Relaxed surfaces of SeSc2C2Mo (P-3m1)

Miller indices refer to the conventional cell with roughly a = 3.3 Å, c = 8.7 Å. A slab's termination, or an adsorbate's site, needn't be the most stable one. Unless it was free, the lattice is the bulk crystal's, which may come from another functional.

A (01-12) slab (10 C, 5 Mo, 10 Sc and 5 Se atoms), relaxed in r2SCAN:
30
Lattice="3.3095 0 0 0 10.3659 0 0 0 24.9848" pbc="T T F"
Se 0 10.27 7.198
Sc 1.655 2.217 7.436
C 0 3.709 7.703
C 0 6.67 7.942
Sc 1.655 8.199 7.92
Mo 1.655 5.239 8.109
Se 1.655 1.507 9.959
Sc 0 3.629 9.962
C 1.655 5.192 10.081
Mo 0 6.785 10.209
C 1.655 8.277 10.211
Sc 0 9.772 10.28
Sc 1.655 5.32 12.303
C 0 6.832 12.441
Se 0 3.17 12.492
Mo 1.655 8.353 12.492
C 0 9.873 12.544
Sc 1.655 1.02 12.682
Sc 0 6.933 14.705
C 1.655 8.428 14.774
Mo 0 9.92 14.776
C 1.655 1.148 14.904
Sc 0 2.71 15.023
Se 1.655 4.833 15.026
Mo 1.655 1.1 16.875
C 0 10.036 17.043
Sc 1.655 8.507 17.065
C 0 2.631 17.282
Sc 1.655 4.123 17.549
Se 0 6.436 17.787

A (01-13) slab (24 C, 12 Mo, 24 Sc and 12 Se atoms), relaxed in r2SCAN:
72
Lattice="6.619 0 0 -1.6547 12.1871 0 0 0 27.0869" pbc="T T F"
Se 4.93 11.646 6.98
Sc -0.084 9.973 8.081
Sc 3.382 9.965 8.163
C 1.642 8.572 8.38
C 4.977 8.499 8.463
Sc -0.022 4.139 8.779
Sc 3.319 4.147 8.806
C 1.648 5.641 8.795
C 4.955 5.649 8.757
Mo 0.081 7.189 8.885
Mo 3.216 7.187 8.893
Se 4.928 1.916 9.047
Se 1.679 1.917 9.088
Sc -1.654 12.184 9.868
Sc 1.645 12.183 10.095
C -0.016 10.667 10.276
C 3.332 10.653 10.323
Mo 1.532 9.179 10.641
Mo 5.089 9.164 10.634
C 0.02 7.555 10.841
C 3.284 7.553 10.792
Sc 1.633 5.971 11.04
Sc 4.978 6.011 10.975
Se -0.02 3.912 11.388
Se 3.32 3.934 11.425
Sc 1.655 1.922 12.095
C 0.008 0.421 12.244
Sc 4.953 1.881 12.168
C 3.292 0.422 12.283
Mo -0.107 11.13 12.423
Mo 3.401 11.052 12.369
C 1.656 9.639 12.744
C 4.967 9.617 12.789
Sc 3.314 8.126 12.948
Sc 0.004 8.129 12.991
Se 4.962 6.066 13.522
Se 1.657 6.067 13.565
Sc -0.004 4.003 14.096
Sc 3.305 4.006 14.139
C 1.652 2.516 14.298
C 4.963 2.493 14.343
Mo 0.107 1.003 14.664
Mo 3.218 1.08 14.718
C -0.008 11.712 14.843
C 3.327 11.71 14.804
Sc 1.666 10.251 14.919
Sc 4.964 10.211 14.991
Se 0.02 8.22 15.699
Se 3.298 8.199 15.662
Sc 4.986 6.162 16.047
Sc 1.64 6.121 16.112
C -0.02 4.577 16.246
C 3.335 4.579 16.295
Mo 5.087 2.954 16.446
Mo 1.53 2.969 16.453
C 0.016 1.465 16.811
C 3.287 1.48 16.764
Sc 3.319 12.137 16.992
Sc -0.001 12.135 17.219
Se 1.691 10.217 18.04
Se 4.94 10.215 17.999
Mo -0.081 4.943 18.202
Mo 3.403 4.946 18.194
C 1.664 6.484 18.33
C 4.971 6.492 18.292
Sc 0.022 7.994 18.308
Sc 3.3 7.986 18.281
C 1.642 3.633 18.623
C 4.977 3.56 18.707
Sc 3.237 2.167 18.924
Sc 0.084 2.16 19.005
Se 1.689 0.487 20.107
